Relaxed structures: P63/mmc CuScO2(11-20) on Fd-3m Si(100)

1 cell of CuScO2(11-20) on 4 of Si(100), with [1-100] along [001]; the film is strained by −2.4% and −4.5% in the plane and +3.4% along its normal. The learned potential PET-MAD placed the film on the substrate, for up to three pairs of terminations. DFT then relaxed up to 6 Å on each side of the interface, with the rest of the substrate held and the rest of the film rigid, and the same atoms of each slab alone.

The interface (24 Cu, 8 H, 48 O, 24 Sc and 68 Si atoms), relaxed in r2SCAN+rVV10:
172
Lattice="3.8403 3.8403 0 -7.6806 7.6806 0 0 0 56" pbc="T T F"
H -1.918 5.5 6.653
H 1.923 5.5 6.653
H -5.758 9.34 6.653
H -1.918 9.34 6.653
H -1.926 3.691 7.803
H 1.915 3.691 7.803
H -5.766 7.531 7.803
H -1.926 7.531 7.803
Si -1.92 2.223 8.026
Si 1.92 2.223 8.026
Si -5.761 6.063 8.026
Si -1.92 6.063 8.026
Si -0.001 1.896 9.318
Si -3.842 5.736 9.318
Si -0.001 5.736 9.318
Si -3.842 9.576 9.318
Si 0 3.818 10.674
Si -3.84 7.658 10.674
Si 0 7.658 10.674
Si -3.84 11.498 10.674
Si -1.921 3.842 12.03
Si 1.92 3.842 12.03
Si -5.761 7.683 12.03
Si -1.921 7.683 12.03
Si -1.92 1.92 13.385
Si 1.92 1.92 13.385
Si -5.76 5.76 13.385
Si -1.92 5.76 13.385
Si 0 1.92 14.742
Si -3.84 5.76 14.742
Si 0 5.76 14.742
Si -3.84 9.601 14.742
Si 0 0 16.1
Si -3.84 3.84 16.1
Si 0 3.84 16.1
Si -3.84 7.681 16.1
Si -1.92 3.84 17.458
Si 1.92 3.84 17.458
Si -5.76 7.681 17.458
Si -1.92 7.681 17.458
Si -1.92 1.92 18.816
Si 1.92 1.92 18.816
Si -5.76 5.76 18.816
Si -1.92 5.76 18.816
Si 0 1.92 20.173
Si -3.84 5.76 20.173
Si 0 5.76 20.173
Si -3.84 9.601 20.173
Si 0 0 21.531
Si -3.84 3.84 21.531
Si 0 3.84 21.531
Si -3.84 7.681 21.531
Si -1.92 3.84 22.889
Si 1.92 3.84 22.889
Si -5.76 7.681 22.889
Si -1.92 7.681 22.889
Si -1.92 1.92 24.247
Si 1.92 1.92 24.247
Si -5.76 5.76 24.247
Si -1.92 5.76 24.247
Si 0.006 1.908 25.622
Si -3.831 5.773 25.617
Si -0.005 5.815 25.6
Si -3.848 9.549 25.589
Si -0.009 3.891 26.91
Si -3.91 11.432 26.934
Si -3.76 3.892 27.004
Si -3.836 7.671 27.022
Si 1.853 3.839 28.322
Si -5.845 7.642 28.3
Si -1.823 3.785 28.384
Si -1.859 7.652 28.36
Si 1.214 1.833 29.51
Si -1.055 5.814 29.571
Si -5.687 5.762 29.703
Si -1.251 1.817 29.844
Cu -2.683 4.567 30.596
O -4.391 5.717 30.779
Cu -4.809 10.214 30.798
O -2.975 9.528 30.972
Sc -3.267 7.432 31.13
O -1.502 3.003 31.153
O 2.46 4.48 31.222
Sc 0.439 3.84 31.323
Cu -1 6.158 31.813
O -4.666 7.62 32.693
Cu -5.908 8.959 32.697
Sc -5.432 5.717 32.77
O -2.031 7.551 32.755
Sc -1.518 1.89 32.898
O 0.468 2.525 32.946
O 0.31 5.194 32.885
O -4.127 5.65 34.385
Sc -3.398 7.577 34.39
O -2.856 9.576 34.376
O -1.597 3.21 34.519
Sc 0.345 3.89 34.497
O 2.35 4.414 34.511
Cu -4.128 10.8 34.487
Cu -2.871 4.424 34.554
O -4.726 7.683 36.049
Sc -1.501 1.881 36.133
O 0.457 2.523 36.122
Sc -5.398 5.746 36.089
O -2.161 7.616 36.089
Cu -5.974 8.944 36.067
O 0.349 5.146 36.164
Cu -0.88 6.409 36.2
O -1.575 3.185 37.757
Sc 0.388 3.811 37.758
O 2.35 4.439 37.758
Cu -2.813 4.451 37.755
O -4.082 5.686 37.757
Sc -3.454 7.648 37.758
O -2.831 9.61 37.759
Cu -4.083 10.863 37.758
Sc -1.532 1.891 39.418
O 0.43 2.519 39.418
O 0.345 5.105 39.417
Sc -5.374 5.728 39.418
Cu -0.893 6.371 39.415
O -2.162 7.607 39.417
O -4.752 7.69 39.419
Cu -6.003 8.943 39.418
O -1.575 3.185 41.078
Sc 0.388 3.811 41.078
O 2.35 4.439 41.078
Cu -2.813 4.451 41.075
O -4.082 5.686 41.077
Sc -3.454 7.648 41.078
O -2.831 9.61 41.079
Cu -4.083 10.863 41.078
Sc -1.532 1.891 42.738
O 0.43 2.519 42.738
O 0.345 5.105 42.738
Sc -5.374 5.728 42.738
Cu -0.893 6.371 42.735
O -2.162 7.607 42.737
O -4.752 7.69 42.739
Cu -6.003 8.943 42.738
O -1.575 3.185 44.398
Sc 0.388 3.811 44.398
O 2.35 4.439 44.398
Cu -2.813 4.451 44.395
O -4.082 5.686 44.397
Sc -3.454 7.648 44.398
O -2.831 9.61 44.399
Cu -4.083 10.863 44.398
Sc -1.532 1.891 46.002
Sc -5.376 5.727 46.001
O 0.429 2.521 46.053
O 0.346 5.103 46.054
Cu -0.901 6.362 46.059
O -2.165 7.606 46.052
O -4.747 7.69 46.054
Cu -6 8.945 46.064
Cu -2.83 4.431 47.64
Cu -4.075 10.867 47.64
O -1.581 3.19 47.673
O 2.358 4.43 47.669
O -4.077 5.676 47.668
O -2.835 9.616 47.672
Sc 0.388 3.811 47.797
Sc -3.456 7.646 47.796
Sc -1.529 1.886 49.173
Sc -5.374 5.723 49.173
Cu -0.84 6.423 49.209
Cu -6.057 8.887 49.214
O 0.355 2.442 49.34
O 0.423 5.183 49.335
O -4.83 7.611 49.334
O -2.087 7.679 49.336

The strained slab of P63/mmc CuScO2(11-20) alone (24 Cu, 48 O and 24 Sc atoms), relaxed in r2SCAN+rVV10:
96
Lattice="3.8403 3.8403 0 -7.6806 7.6806 0 0 0 32" pbc="T T F"
O -1.499 3.275 6.906
O 2.269 4.367 6.907
O -4.005 5.773 6.909
O -2.914 9.541 6.907
Cu -2.732 4.544 7.017
Cu -4.181 10.777 7.018
Sc 0.385 3.821 7.081
Sc -3.458 7.657 7.082
Sc -1.536 1.901 8.438
Sc -5.38 5.738 8.439
O 0.435 2.521 8.581
O 0.333 5.122 8.58
Cu -0.951 6.326 8.625
O -2.159 7.607 8.582
O -4.76 7.71 8.58
Cu -5.967 8.992 8.625
O -1.58 3.195 10.184
Sc 0.383 3.822 10.248
O 2.347 4.449 10.185
Cu -2.817 4.462 10.172
O -4.087 5.695 10.186
Sc -3.461 7.659 10.248
O -2.834 9.623 10.184
Cu -4.099 10.861 10.171
Sc -1.537 1.903 11.834
Sc -5.382 5.74 11.835
O 0.428 2.523 11.864
O 0.338 5.121 11.864
Cu -0.905 6.374 11.86
O -2.161 7.615 11.864
O -4.759 7.705 11.864
Cu -6.016 8.943 11.859
O -1.58 3.196 13.506
Sc 0.384 3.822 13.506
O 2.345 4.449 13.507
Cu -2.818 4.462 13.504
O -4.086 5.697 13.506
Sc -3.458 7.658 13.507
O -2.836 9.621 13.507
Cu -4.087 10.873 13.507
Sc -1.536 1.902 15.166
O 0.425 2.529 15.166
O 0.34 5.116 15.166
Sc -5.379 5.738 15.167
Cu -0.898 6.382 15.164
O -2.166 7.617 15.166
O -4.756 7.7 15.167
Cu -6.007 8.953 15.167
O -1.58 3.196 16.826
Sc 0.384 3.822 16.826
O 2.345 4.449 16.827
Cu -2.818 4.462 16.824
O -4.086 5.697 16.826
Sc -3.458 7.658 16.827
O -2.836 9.621 16.827
Cu -4.087 10.873 16.827
Sc -1.536 1.902 18.486
O 0.425 2.529 18.487
O 0.34 5.116 18.486
Sc -5.379 5.738 18.487
Cu -0.898 6.382 18.484
O -2.166 7.617 18.486
O -4.756 7.7 18.487
Cu -6.007 8.953 18.487
O -1.58 3.196 20.146
Sc 0.384 3.822 20.146
O 2.345 4.449 20.147
Cu -2.818 4.462 20.144
O -4.086 5.697 20.146
Sc -3.458 7.658 20.147
O -2.836 9.621 20.148
Cu -4.087 10.873 20.147
Sc -1.536 1.901 21.751
O 0.425 2.532 21.802
O 0.342 5.113 21.803
Sc -5.38 5.737 21.75
Cu -0.906 6.373 21.808
O -2.17 7.616 21.801
O -4.752 7.701 21.803
Cu -6.004 8.955 21.812
O -1.585 3.2 23.422
Cu -2.834 4.442 23.389
O 2.353 4.44 23.417
O -4.081 5.687 23.417
O -2.84 9.627 23.421
Cu -4.079 10.878 23.388
Sc 0.384 3.822 23.546
Sc -3.461 7.657 23.544
Sc -1.534 1.896 24.921
Sc -5.378 5.734 24.921
Cu -0.844 6.433 24.957
Cu -6.062 8.898 24.962
O 0.35 2.452 25.089
O 0.419 5.194 25.084
O -4.835 7.622 25.082
O -2.091 7.69 25.084
